Relaxed structures from a DFT study of the D022 Al3Nb(112) / 7.3 O atoms per nm² / D022 Al3Nb(112) junction

They can include metastable forms and reference structures, such as a clean host or a free molecule. Learned potentials proposed many of the starting structures, and made any amorphous part.

The stack (Al90Nb30O6), relaxed in r2SCAN under constraints:
126
Lattice="7.4268 0 0 -2.9747 11.1157 0 0 0 35" pbc="T T F"
Al 1.241 0.658 6.5
Nb 5.944 1.584 6.5
Al 3.221 2.51 6.5
Al 0.497 3.437 6.5
Al 5.201 4.363 6.5
Nb 2.477 5.289 6.5
Al -0.246 6.216 6.5
Al 4.457 7.142 6.5
Al 1.734 8.068 6.5
Nb -0.99 8.995 6.5
Al 3.713 9.921 6.5
Al 0.99 10.847 6.5
Al 6.934 0.526 8.792
Al 4.211 1.453 8.792
Nb 1.487 2.379 8.792
Al 6.191 3.305 8.792
Al 3.467 4.231 8.792
Al 0.744 5.158 8.792
Nb 5.447 6.084 8.792
Al 2.723 7.01 8.792
Al 0 7.937 8.792
Al 4.703 8.863 8.792
Nb 1.98 9.789 8.792
Al -0.744 10.716 8.792
Al 5.186 0.415 11.066
Al 2.46 1.346 11.067
Al -0.266 2.267 11.096
Nb 4.441 3.19 11.123
Al 1.734 4.118 11.114
Al -0.997 5.038 11.107
Al 3.699 5.958 11.101
Nb 0.992 6.88 11.111
Al -1.726 7.798 11.079
Al 2.973 8.728 11.073
Al 0.254 9.658 11.072
Nb -2.484 10.603 11.079
Nb 3.429 0.291 13.329
Al -1.464 9.505 13.294
Al 3.233 10.476 13.292
Al 0.723 1.195 13.38
Al 5.399 2.134 13.408
Al 2.686 3.023 13.426
Al 4.661 4.878 13.391
Al -0.725 6.746 13.407
Nb 3.978 7.675 13.392
Al 1.271 8.591 13.396
Nb -0.038 3.977 13.494
Al 1.932 5.825 13.48
Al 1.6 10.417 15.42
Al 1.62 0.162 15.645
Al 5.123 6.382 15.631
Nb -0.492 8.505 15.571
Al 4.249 9.428 15.567
Nb 6.413 1.07 15.658
Al 3.651 1.899 15.724
Al 2.456 7.35 15.676
Al 0.894 2.879 15.834
Nb 2.899 4.65 15.844
Nb 0.303 5.673 15.849
Al 5.638 3.754 15.851
O 0.977 7.461 16.928
O 0.83 9.864 16.895
O 3.304 8.433 17.016
Al 4.895 7.844 17.923
Al 4.511 0.798 18.044
Al 1.875 8.883 18.007
Al -0.69 10.095 18.001
Nb 1.849 1.633 18.124
Al 4.153 11.005 18.072
Al 6.505 2.532 18.178
Al 3.775 3.412 18.219
Al 0.957 4.335 18.256
Nb 5.623 5.273 18.321
Al 2.966 5.966 18.479
Al 0.121 6.987 18.508
O -2.336 9.497 18.587
O 2.475 10.415 18.737
O 0.321 8.816 18.943
Al 2.709 0.474 20.525
Al 0.01 1.372 20.556
Nb 4.737 2.311 20.554
Al 2.003 3.209 20.559
Al -0.75 4.144 20.607
Al 2.546 10.644 20.645
Al 3.969 5.023 20.705
Nb 1.245 5.919 20.685
Al -1.6 6.909 20.693
Al 3.14 7.853 20.675
Al 0.352 8.676 20.789
Nb -2.268 9.663 20.817
Nb 0.736 10.476 22.848
Al 0.982 0.314 22.918
Al 5.683 1.236 22.928
Al 2.964 2.135 22.897
Nb 0.247 3.067 22.891
Al 4.957 3.977 22.944
Al -0.509 5.841 22.944
Al 2.22 4.895 22.965
Nb 4.181 6.752 22.956
Al 1.492 7.674 22.97
Al -1.273 8.621 23.027
Al 3.442 9.55 22.965
Nb 6.666 0.16 25.243
Al 3.943 1.086 25.243
Al 1.219 2.013 25.243
Al 5.923 2.939 25.243
Nb 3.199 3.865 25.243
Al 0.476 4.791 25.243
Al 5.179 5.718 25.243
Al 2.456 6.644 25.243
Nb -0.268 7.57 25.243
Al 4.435 8.497 25.243
Al 1.712 9.423 25.243
Al -1.012 10.349 25.243
Al 4.933 0.028 27.535
Nb 2.209 0.955 27.535
Al 6.913 1.881 27.535
Al 4.189 2.807 27.535
Al 1.466 3.734 27.535
Nb 6.169 4.66 27.535
Al 3.445 5.586 27.535
Al 0.722 6.512 27.535
Al 5.425 7.439 27.535
Nb 2.702 8.365 27.535
Al -0.022 9.291 27.535
Al 4.682 10.218 27.535

The stack (Al90Nb30O6), relaxed in r2SCAN under constraints:
126
Lattice="7.4268 0 0 -2.9747 11.1157 0 0 0 35" pbc="T T F"
Al 1.241 0.658 6.5
Nb 5.944 1.584 6.5
Al 3.221 2.51 6.5
Al 0.497 3.437 6.5
Al 5.201 4.363 6.5
Nb 2.477 5.289 6.5
Al -0.246 6.216 6.5
Al 4.457 7.142 6.5
Al 1.734 8.068 6.5
Nb -0.99 8.995 6.5
Al 3.713 9.921 6.5
Al 0.99 10.847 6.5
Al 6.934 0.526 8.792
Al 4.211 1.453 8.792
Nb 1.487 2.379 8.792
Al 6.191 3.305 8.792
Al 3.467 4.231 8.792
Al 0.744 5.158 8.792
Nb 5.447 6.084 8.792
Al 2.723 7.01 8.792
Al 0 7.937 8.792
Al 4.703 8.863 8.792
Nb 1.98 9.789 8.792
Al -0.744 10.716 8.792
Al 5.196 0.413 11.077
Al 2.466 1.342 11.082
Al -0.256 2.265 11.105
Nb 4.442 3.186 11.129
Al 1.733 4.116 11.11
Al -1.003 5.032 11.106
Al 3.697 5.957 11.098
Nb 0.982 6.88 11.092
Al -1.739 7.804 11.074
Al 2.967 8.735 11.066
Al 0.24 9.662 11.065
Nb -2.481 10.605 11.089
Al 1.223 8.603 13.343
Al -1.489 9.527 13.323
Al 3.203 10.483 13.34
Nb 3.461 0.289 13.357
Al 0.752 1.193 13.409
Al 5.435 2.133 13.41
Al 2.705 3.037 13.43
Al 4.667 4.893 13.415
Al 1.928 5.821 13.442
Al -0.768 6.715 13.37
Nb 3.936 7.674 13.363
Nb -0.024 3.986 13.48
Nb -0.683 8.325 15.547
Al 4.209 9.468 15.546
Al 2.205 7.475 15.56
Al 1.516 10.428 15.637
Al 1.784 0.175 15.704
Nb 6.495 1.149 15.679
Al 3.726 2.001 15.746
Al 4.904 6.51 15.692
Al 0.987 2.965 15.833
Al 5.663 3.825 15.809
Nb 2.928 4.776 15.863
Nb 0.226 5.773 15.884
O 2.535 9.057 16.472
O -0.003 10.065 16.623
Al -2.143 8.03 17.988
Al 0.021 0.136 18.065
Al 4.787 1.107 18.074
Nb 2.078 1.9 18.193
Al -0.673 2.77 18.188
Al 3.995 3.68 18.229
Al 2.379 9.143 18.202
Al 1.222 4.54 18.278
Nb 5.943 5.449 18.253
Al -0.369 10.435 18.345
Al 3.155 6.238 18.376
Al 0.478 7.15 18.37
O 3.594 8.009 18.635
O -2.009 9.724 18.552
O 0.733 9.01 18.743
O 2.784 10.724 18.764
Al 3.004 0.754 20.619
Al 0.288 1.65 20.58
Nb 5.008 2.58 20.565
Al 2.274 3.48 20.605
Al -0.486 4.405 20.634
Al 4.234 5.313 20.656
Nb 1.498 6.161 20.703
Al -1.237 7.163 20.66
Al 3.439 8.12 20.687
Al 0.698 8.924 20.735
Al 2.852 10.907 20.705
Nb -1.905 9.964 20.816
Al 1.277 0.592 22.946
Al 3.259 2.413 22.932
Nb 0.537 3.337 22.918
Al 5.244 4.26 22.941
Nb 4.489 7.026 22.949
Nb 1.048 10.739 22.893
Al 5.972 1.512 22.954
Al 2.521 5.17 22.974
Al -0.215 6.108 22.958
Al 1.787 7.947 22.985
Al -0.952 8.883 23.027
Al 3.766 9.817 22.984
Nb 6.966 0.433 25.26
Al 4.243 1.36 25.26
Al 1.519 2.286 25.26
Al 6.223 3.212 25.26
Nb 3.499 4.138 25.26
Al 0.776 5.065 25.26
Al 5.479 5.991 25.26
Al 2.755 6.917 25.26
Nb 0.032 7.844 25.26
Al 4.735 8.77 25.26
Al 2.012 9.696 25.26
Al -0.712 10.623 25.26
Al 5.233 0.302 27.552
Nb 2.509 1.228 27.552
Al -0.214 2.154 27.552
Al 4.489 3.081 27.552
Al 1.766 4.007 27.552
Nb -0.958 4.933 27.552
Al 3.745 5.86 27.552
Al 1.022 6.786 27.552
Al -1.702 7.712 27.552
Nb 3.002 8.638 27.552
Al 0.278 9.565 27.552
Al -2.445 10.491 27.552

The stack (Al90Nb30O6), relaxed in r2SCAN under constraints:
126
Lattice="7.4268 0 0 -2.9747 11.1157 0 0 0 35" pbc="T T F"
Al 1.241 0.658 6.5
Nb 5.944 1.584 6.5
Al 3.221 2.51 6.5
Al 0.497 3.437 6.5
Al 5.201 4.363 6.5
Nb 2.477 5.289 6.5
Al -0.246 6.216 6.5
Al 4.457 7.142 6.5
Al 1.734 8.068 6.5
Nb -0.99 8.995 6.5
Al 3.713 9.921 6.5
Al 0.99 10.847 6.5
Al 6.934 0.526 8.792
Al 4.211 1.453 8.792
Nb 1.487 2.379 8.792
Al 6.191 3.305 8.792
Al 3.467 4.231 8.792
Al 0.744 5.158 8.792
Nb 5.447 6.084 8.792
Al 2.723 7.01 8.792
Al 0 7.937 8.792
Al 4.703 8.863 8.792
Nb 1.98 9.789 8.792
Al -0.744 10.716 8.792
Al 5.194 0.411 11.089
Al 2.466 1.337 11.101
Al -0.263 2.26 11.078
Nb 4.435 3.197 11.104
Al 1.722 4.104 11.097
Al -1.004 5.04 11.103
Al 3.703 5.957 11.099
Nb 0.984 6.879 11.088
Al -1.737 7.807 11.086
Al 2.956 8.746 11.093
Al 0.243 9.672 11.073
Nb -2.486 10.593 11.081
Al 0.72 1.222 13.347
Al 1.227 8.601 13.334
Al -1.445 9.509 13.322
Nb 3.462 0.296 13.448
Al 5.389 2.186 13.352
Al 2.697 3.064 13.43
Nb -0.019 3.971 13.419
Al 4.698 4.915 13.443
Al 1.988 5.776 13.374
Al -0.738 6.713 13.407
Nb 3.949 7.678 13.414
Al 3.186 10.498 13.394
Nb 6.428 1.215 15.519
Al 2.275 7.395 15.534
Al 4.312 9.457 15.525
Al 1.702 0.223 15.606
Nb -0.481 8.427 15.552
Al 3.741 2.124 15.759
Al 1.012 2.963 15.79
Al 5.708 3.879 15.791
Nb 2.96 4.836 15.821
Al 0.236 5.681 15.785
Al 4.979 6.626 15.808
Al 1.495 10.429 15.837
O 1.603 8.702 16.521
O 4.087 9.542 17.33
O 1.607 0.131 17.442
O 6.365 1.054 17.688
O -0.719 8.786 17.658
O 1.239 10.71 17.672
Al -0.6 2.828 18.192
Al 4.003 3.8 18.218
Al 1.239 4.703 18.216
Nb 5.947 5.513 18.212
Nb 2.099 2.062 18.254
Al 3.207 6.468 18.279
Al 4.704 1.137 18.412
Al 0.351 7.43 18.353
Al 5.096 8.251 18.378
Al -2.898 10.979 18.411
Nb 2.426 9.077 18.591
Al -0.296 10.26 18.57
Al 0.214 1.727 20.633
Nb 4.946 2.658 20.622
Al 2.208 3.603 20.6
Al -0.505 4.498 20.594
Al 4.197 5.414 20.613
Nb 1.456 6.332 20.641
Al 2.907 0.857 20.698
Al -1.261 7.258 20.667
Al 2.675 10.953 20.718
Al 3.463 8.135 20.751
Al 0.716 9.116 20.754
Nb -2.027 10.037 20.768
Nb 0.467 3.438 22.934
Al 5.183 4.362 22.943
Al 2.457 5.278 22.946
Al 1.201 0.674 22.974
Al 5.912 1.586 22.964
Al 3.185 2.522 22.959
Al -0.27 6.198 22.953
Nb 4.441 7.123 22.973
Al 1.705 8.052 22.995
Al -1.011 8.975 23.001
Al 3.664 9.921 22.998
Nb 0.939 10.858 22.994
Nb 6.893 0.534 25.271
Al 4.169 1.461 25.271
Al 1.446 2.387 25.271
Al 6.149 3.313 25.271
Nb 3.426 4.24 25.271
Al 0.702 5.166 25.271
Al 5.405 6.092 25.271
Al 2.682 7.019 25.271
Nb -0.042 7.945 25.271
Al 4.662 8.871 25.271
Al 1.938 9.798 25.271
Al -0.785 10.724 25.271
Al 5.159 0.403 27.563
Nb 2.436 1.329 27.563
Al -0.288 2.256 27.563
Al 4.416 3.182 27.563
Al 1.692 4.108 27.563
Nb -1.031 5.034 27.563
Al 3.672 5.961 27.563
Al 0.948 6.887 27.563
Al -1.775 7.813 27.563
Nb 2.928 8.74 27.563
Al 0.205 9.666 27.563
Al -2.519 10.592 27.563

The stack (Al90Nb30O6), relaxed in r2SCAN under constraints:
126
Lattice="7.4268 0 0 -2.9747 11.1157 0 0 0 35" pbc="T T F"
Al 1.241 0.658 6.5
Nb 5.944 1.584 6.5
Al 3.221 2.51 6.5
Al 0.497 3.437 6.5
Al 5.201 4.363 6.5
Nb 2.477 5.289 6.5
Al -0.246 6.216 6.5
Al 4.457 7.142 6.5
Al 1.734 8.068 6.5
Nb -0.99 8.995 6.5
Al 3.713 9.921 6.5
Al 0.99 10.847 6.5
Al 6.934 0.526 8.792
Al 4.211 1.453 8.792
Nb 1.487 2.379 8.792
Al 6.191 3.305 8.792
Al 3.467 4.231 8.792
Al 0.744 5.158 8.792
Nb 5.447 6.084 8.792
Al 2.723 7.01 8.792
Al 0 7.937 8.792
Al 4.703 8.863 8.792
Nb 1.98 9.789 8.792
Al -0.744 10.716 8.792
Al 5.188 0.41 11.08
Al 2.463 1.343 11.095
Al -0.265 2.263 11.093
Nb 4.435 3.201 11.106
Al 1.735 4.12 11.112
Al -1.008 5.04 11.103
Al 3.697 5.958 11.125
Nb 0.986 6.876 11.082
Al -1.74 7.814 11.075
Al 2.959 8.741 11.107
Al 0.243 9.666 11.071
Nb -2.486 10.6 11.07
Al -0.762 6.731 13.344
Al -1.51 9.544 13.315
Nb 3.448 0.278 13.391
Al 0.745 1.189 13.394
Al 5.375 2.158 13.367
Al 2.697 3.043 13.431
Nb -0.041 3.967 13.444
Al 1.234 8.616 13.356
Al 3.193 10.492 13.357
Al 4.662 4.923 13.468
Al 1.904 5.863 13.485
Nb 3.944 7.696 13.477
Nb 6.422 1.13 15.545
Nb -0.522 8.414 15.476
Al 1.727 0.142 15.701
Al 2.12 7.546 15.716
Al 4.185 9.515 15.671
Al 1.518 10.288 15.721
Al 3.688 1.952 15.759
Al 0.946 2.899 15.82
Al 5.595 3.769 15.813
Nb 2.855 4.713 15.825
Nb 0.131 5.668 15.8
Al 4.902 6.587 15.903
O 2.131 7.798 17.646
O 4.057 9.534 17.623
O 6.206 0.998 17.712
O 4.641 7.037 17.705
O -0.611 8.686 17.676
O 1.425 10.344 17.658
Al 0.435 7.22 18.13
Nb 2.064 1.822 18.211
Al -0.65 2.693 18.233
Al 1.218 4.524 18.235
Al 3.934 3.665 18.253
Nb 5.974 5.338 18.33
Al 3.097 6.318 18.313
Al 0.139 0.019 18.364
Al 4.573 0.965 18.379
Al -0.272 10.305 18.395
Al -2.18 8.444 18.57
Al 2.503 9.261 18.633
Al 2.274 3.512 20.622
Al 2.993 0.759 20.706
Al 0.292 1.653 20.656
Nb 4.991 2.567 20.658
Al -0.436 4.39 20.654
Al 4.253 5.334 20.659
Nb 1.543 6.249 20.691
Al -1.16 7.149 20.712
Al 3.53 8.079 20.788
Al 0.764 9.047 20.753
Nb -1.912 9.965 20.757
Al 2.758 10.95 20.756
Al 1.282 0.596 22.993
Al 5.981 1.526 23.01
Al 3.264 2.442 22.977
Nb 0.55 3.354 22.954
Al 5.253 4.282 22.972
Al 2.529 5.2 22.985
Al -0.194 6.118 22.991
Nb 4.513 7.048 23.012
Al 1.787 7.977 23.008
Al -0.935 8.902 23.031
Al 3.757 9.836 23.013
Nb 1.034 10.77 22.985
Nb 6.976 0.45 25.292
Al 4.253 1.377 25.292
Al 1.529 2.303 25.292
Al 6.233 3.229 25.292
Nb 3.509 4.155 25.292
Al 0.786 5.082 25.292
Al 5.489 6.008 25.292
Al 2.765 6.934 25.292
Nb 0.042 7.861 25.292
Al 4.745 8.787 25.292
Al 2.022 9.713 25.292
Al -0.702 10.64 25.292
Al 5.243 0.319 27.584
Nb 2.519 1.245 27.584
Al -0.204 2.171 27.584
Al 4.499 3.098 27.584
Al 1.776 4.024 27.584
Nb -0.948 4.95 27.584
Al 3.755 5.876 27.584
Al 1.032 6.803 27.584
Al -1.692 7.729 27.584
Nb 3.012 8.655 27.584
Al 0.288 9.582 27.584
Al -2.435 10.508 27.584

The stack (Al90Nb30O6), relaxed in r2SCAN under constraints:
126
Lattice="7.4268 0 0 -2.9747 11.1157 0 0 0 35" pbc="T T F"
Al 1.241 0.658 6.5
Nb 5.944 1.584 6.5
Al 3.221 2.51 6.5
Al 0.497 3.437 6.5
Al 5.201 4.363 6.5
Nb 2.477 5.289 6.5
Al -0.246 6.216 6.5
Al 4.457 7.142 6.5
Al 1.734 8.068 6.5
Nb -0.99 8.995 6.5
Al 3.713 9.921 6.5
Al 0.99 10.847 6.5
Al 6.934 0.526 8.792
Al 4.211 1.453 8.792
Nb 1.487 2.379 8.792
Al 6.191 3.305 8.792
Al 3.467 4.231 8.792
Al 0.744 5.158 8.792
Nb 5.447 6.084 8.792
Al 2.723 7.01 8.792
Al 0 7.937 8.792
Al 4.703 8.863 8.792
Nb 1.98 9.789 8.792
Al -0.744 10.716 8.792
Al 5.195 0.414 11.075
Al 2.464 1.338 11.073
Al -0.261 2.254 11.102
Nb 4.447 3.189 11.11
Al 1.723 4.099 11.077
Al -0.992 5.028 11.096
Al 3.715 5.948 11.089
Nb 0.988 6.88 11.097
Al -1.73 7.807 11.082
Al 2.971 8.731 11.086
Al 0.246 9.669 11.063
Nb -2.49 10.597 11.095
Al 2.008 5.736 13.323
Al 1.256 8.622 13.345
Al -1.457 9.539 13.308
Nb 3.452 0.318 13.353
Al 0.731 1.196 13.411
Al 5.442 2.132 13.395
Al 2.705 3.046 13.387
Nb -0.019 3.951 13.441
Al 4.718 4.889 13.421
Al -0.719 6.731 13.394
Nb 3.971 7.682 13.443
Al 3.191 10.487 13.361
Al 2.222 7.344 15.46
Nb -0.449 8.496 15.528
Al 4.287 9.449 15.568
Al 1.433 10.471 15.606
Al 1.743 0.128 15.701
Nb 6.391 1.114 15.704
Al 3.667 2.014 15.695
Nb 2.937 4.754 15.72
Al 0.222 5.591 15.734
Al 0.99 2.863 15.793
Al 5.669 3.817 15.791
Al 5.009 6.554 15.761
O 1.527 8.119 16.925
O 4.053 9.173 17.411
O -0.877 8.715 17.58
Al 4.637 0.902 18
Al 1.256 4.515 18.136
Al 3.408 6.116 18.056
Al 2.424 9.08 18.137
Al 4.384 10.976 18.144
Nb 1.935 1.619 18.16
Al -0.709 2.662 18.206
Nb 3.985 3.534 18.217
Nb -1.408 5.434 18.216
Al 0.327 7.427 18.201
Al 5.137 8.157 18.535
Al -0.445 10.184 18.523
O 2.674 10.721 18.847
O 2.935 7.569 19.074
O 0.924 9.049 19.068
Al 0.297 1.589 20.609
Nb 5.052 2.525 20.648
Al 2.294 3.415 20.587
Al -0.405 4.367 20.587
Al 4.332 5.213 20.634
Nb 1.606 6.137 20.584
Al 2.97 0.748 20.667
Al -1.184 7.094 20.684
Al 2.848 10.904 20.731
Al 3.522 8.155 20.783
Nb -1.935 9.924 20.804
Al 0.646 8.95 20.859
Al 3.3 2.383 22.944
Nb 0.589 3.302 22.906
Al 5.296 4.22 22.945
Al 2.561 5.138 22.936
Al -0.144 6.057 22.934
Nb 4.539 6.971 22.932
Nb 1.075 10.704 22.904
Al 1.308 0.552 22.968
Al 6.016 1.48 22.979
Al 1.839 7.907 22.969
Al 3.788 9.791 23.01
Al -0.96 8.871 23.053
Nb 7.012 0.388 25.256
Al 4.289 1.315 25.256
Al 1.565 2.241 25.256
Al 6.269 3.167 25.256
Nb 3.545 4.094 25.256
Al 0.822 5.02 25.256
Al 5.525 5.946 25.256
Al 2.801 6.872 25.256
Nb 0.078 7.799 25.256
Al 4.781 8.725 25.256
Al 2.058 9.651 25.256
Al -0.666 10.578 25.256
Al 5.279 0.257 27.548
Nb 2.555 1.183 27.548
Al -0.168 2.109 27.548
Al 4.535 3.036 27.548
Al 1.812 3.962 27.548
Nb -0.912 4.888 27.548
Al 3.791 5.815 27.548
Al 1.068 6.741 27.548
Al -1.656 7.667 27.548
Nb 3.048 8.593 27.548
Al 0.324 9.52 27.548
Al -2.399 10.446 27.548

The stack (Al90Nb30O6), relaxed in r2SCAN under constraints:
126
Lattice="7.4268 0 0 -2.9747 11.1157 0 0 0 35" pbc="T T F"
Al 1.241 0.658 6.5
Nb 5.944 1.584 6.5
Al 3.221 2.51 6.5
Al 0.497 3.437 6.5
Al 5.201 4.363 6.5
Nb 2.477 5.289 6.5
Al -0.246 6.216 6.5
Al 4.457 7.142 6.5
Al 1.734 8.068 6.5
Nb -0.99 8.995 6.5
Al 3.713 9.921 6.5
Al 0.99 10.847 6.5
Al 6.934 0.526 8.792
Al 4.211 1.453 8.792
Nb 1.487 2.379 8.792
Al 6.191 3.305 8.792
Al 3.467 4.231 8.792
Al 0.744 5.158 8.792
Nb 5.447 6.084 8.792
Al 2.723 7.01 8.792
Al 0 7.937 8.792
Al 4.703 8.863 8.792
Nb 1.98 9.789 8.792
Al -0.744 10.716 8.792
Al 5.188 0.408 11.089
Al 2.468 1.334 11.092
Al -0.264 2.252 11.1
Nb 4.445 3.187 11.106
Al 1.731 4.102 11.089
Al -1 5.033 11.094
Al 3.714 5.955 11.098
Nb 0.987 6.881 11.072
Al -1.741 7.824 11.076
Al 2.961 8.739 11.106
Al 0.239 9.667 11.077
Nb -2.496 10.605 11.087
Al 2.004 5.803 13.347
Al -0.741 6.761 13.32
Al -1.524 9.582 13.329
Nb 3.453 0.283 13.397
Al 0.727 1.196 13.422
Al 5.419 2.121 13.402
Al 2.721 3.038 13.404
Nb -0.031 3.963 13.435
Al 4.698 4.917 13.427
Al 1.219 8.612 13.359
Al 3.177 10.485 13.388
Nb 3.963 7.693 13.5
Nb -0.559 8.478 15.478
Al 0.373 5.559 15.552
Al 1.738 0.104 15.732
Nb 6.417 1.169 15.732
Al 3.68 1.938 15.737
Al 5.627 3.787 15.701
Nb 2.902 4.717 15.701
Al 2.134 7.542 15.65
Al 4.21 9.519 15.679
Al 1.505 10.294 15.736
Al 1.012 2.848 15.755
Al 4.817 6.597 15.92
O -0.859 6.433 16.468
O 2.058 7.71 17.582
O 4.055 9.415 17.599
O 1.406 10.272 17.65
O 4.646 6.991 17.747
O -0.558 8.601 17.672
Al 4.782 0.93 18.137
Nb 4.081 3.611 18.087
Al 7.405 0.032 18.192
Nb 1.983 1.74 18.153
Al -0.653 2.704 18.205
Al 1.278 4.458 18.172
Al 3.102 6.262 18.263
Al -0.291 10.282 18.326
Nb -1.381 5.393 18.42
Al 0.493 7.3 18.472
Al -2.148 8.412 18.573
Al 2.512 9.19 18.588
Al 3.1 0.727 20.587
Al 0.388 1.606 20.58
Nb 5.119 2.521 20.586
Al 2.386 3.429 20.555
Al 4.345 5.284 20.634
Al 2.862 10.905 20.649
Al -0.341 4.361 20.662
Nb 1.651 6.183 20.668
Al -1.112 7.107 20.732
Al 0.84 9.023 20.731
Nb -1.822 9.944 20.717
Al 3.6 8.067 20.77
Al 1.39 0.564 22.937
Al 6.096 1.482 22.941
Al 3.369 2.398 22.92
Nb 0.662 3.32 22.91
Al 5.356 4.242 22.943
Nb 1.136 10.741 22.92
Al 2.639 5.154 22.959
Al -0.087 6.086 22.969
Nb 4.61 7.013 22.981
Al 1.882 7.943 22.971
Al -0.844 8.881 22.999
Al 3.856 9.813 22.965
Nb 7.078 0.417 25.249
Al 4.355 1.343 25.249
Al 1.631 2.27 25.249
Al 6.335 3.196 25.249
Nb 3.611 4.122 25.249
Al 0.888 5.048 25.249
Al 5.591 5.975 25.249
Al 2.867 6.901 25.249
Nb 0.144 7.827 25.249
Al 4.847 8.754 25.249
Al 2.124 9.68 25.249
Al -0.6 10.606 25.249
Al 5.345 0.285 27.541
Nb 2.621 1.212 27.541
Al -0.102 2.138 27.541
Al 4.601 3.064 27.541
Al 1.877 3.991 27.541
Nb -0.846 4.917 27.541
Al 3.857 5.843 27.541
Al 1.134 6.769 27.541
Al -1.59 7.696 27.541
Nb 3.114 8.622 27.541
Al 0.39 9.548 27.541
Al -2.333 10.475 27.541

The stack (Al90Nb30O6), relaxed in r2SCAN under constraints:
126
Lattice="7.4268 0 0 -2.9747 11.1157 0 0 0 35" pbc="T T F"
Al 1.241 0.658 6.5
Nb 5.944 1.584 6.5
Al 3.221 2.51 6.5
Al 0.497 3.437 6.5
Al 5.201 4.363 6.5
Nb 2.477 5.289 6.5
Al -0.246 6.216 6.5
Al 4.457 7.142 6.5
Al 1.734 8.068 6.5
Nb -0.99 8.995 6.5
Al 3.713 9.921 6.5
Al 0.99 10.847 6.5
Al 6.934 0.526 8.792
Al 4.211 1.453 8.792
Nb 1.487 2.379 8.792
Al 6.191 3.305 8.792
Al 3.467 4.231 8.792
Al 0.744 5.158 8.792
Nb 5.447 6.084 8.792
Al 2.723 7.01 8.792
Al 0 7.937 8.792
Al 4.703 8.863 8.792
Nb 1.98 9.789 8.792
Al -0.744 10.716 8.792
Al 5.187 0.42 11.076
Al 2.462 1.346 11.091
Al -0.263 2.263 11.104
Nb 4.445 3.19 11.103
Al 1.724 4.108 11.1
Al -1 5.038 11.109
Al 3.707 5.953 11.107
Nb 0.989 6.88 11.079
Al -1.73 7.813 11.086
Al 2.969 8.733 11.094
Al 0.244 9.668 11.063
Nb -2.493 10.608 11.075
Al 1.237 8.613 13.328
Al -1.509 9.582 13.301
Al 3.2 10.512 13.332
Nb 3.46 0.294 13.38
Al 0.73 1.221 13.413
Al 5.427 2.158 13.404
Al 2.709 3.056 13.414
Nb -0.02 3.978 13.445
Al 4.691 4.902 13.428
Al 1.978 5.803 13.394
Al -0.728 6.746 13.397
Nb 3.955 7.695 13.485
Nb -0.524 8.541 15.458
Al 2.122 7.487 15.631
Al 4.254 9.544 15.597
Al 1.605 10.31 15.558
Al 1.744 0.155 15.715
Nb 6.457 1.205 15.699
Al 3.708 1.974 15.718
Nb 2.913 4.702 15.706
Al 1.01 2.896 15.787
Al 5.671 3.863 15.772
Al 0.22 5.679 15.811
Al 4.975 6.53 15.805
O 1.453 10.293 17.38
O 2.182 7.668 17.521
O 4.144 9.383 17.489
O 4.758 6.941 17.612
O -0.606 8.53 17.575
Al 4.791 0.9 18.081
Nb 4.01 3.557 18.133
Nb 1.99 1.638 18.183
Al -0.661 2.662 18.215
Al 1.25 4.452 18.194
Al 3.191 6.221 18.224
Al 4.426 11.112 18.169
Al -0.172 10.164 18.305
Nb -1.383 5.323 18.395
Al 0.571 7.312 18.427
Al 2.571 9.227 18.375
Al -2.138 8.352 18.526
O 1.032 9.041 19.264
Al 2.98 0.615 20.634
Al 0.328 1.516 20.595
Nb 5.055 2.412 20.604
Al 2.323 3.31 20.575
Al 4.298 5.161 20.633
Al -0.398 4.243 20.659
Nb 1.597 6.005 20.704
Al -1.195 6.982 20.723
Al 3.505 7.887 20.73
Nb -1.997 9.816 20.74
Al 2.834 10.874 20.699
Al 0.677 8.793 20.963
Al 3.289 2.271 22.941
Nb 0.583 3.199 22.938
Nb 1.049 10.608 22.927
Al 1.291 0.449 22.963
Al 6.013 1.378 22.976
Al 5.286 4.119 22.956
Al 2.572 5.013 22.976
Al -0.164 5.969 22.979
Nb 4.524 6.88 22.989
Al 1.837 7.782 23.022
Al 3.749 9.678 22.972
Al -1.002 8.793 23.062
Nb 6.997 0.292 25.273
Al 4.274 1.219 25.273
Al 1.55 2.145 25.273
Al 6.254 3.071 25.273
Nb 3.53 3.997 25.273
Al 0.807 4.924 25.273
Al 5.51 5.85 25.273
Al 2.786 6.776 25.273
Nb 0.063 7.703 25.273
Al 4.766 8.629 25.273
Al 2.043 9.555 25.273
Al -0.681 10.482 25.273
Al 5.264 0.161 27.565
Nb 2.54 1.087 27.565
Al -0.183 2.013 27.565
Al 4.52 2.94 27.565
Al 1.797 3.866 27.565
Nb -0.927 4.792 27.565
Al 3.776 5.718 27.565
Al 1.053 6.645 27.565
Al -1.671 7.571 27.565
Nb 3.033 8.497 27.565
Al 0.309 9.424 27.565
Al -2.414 10.35 27.565
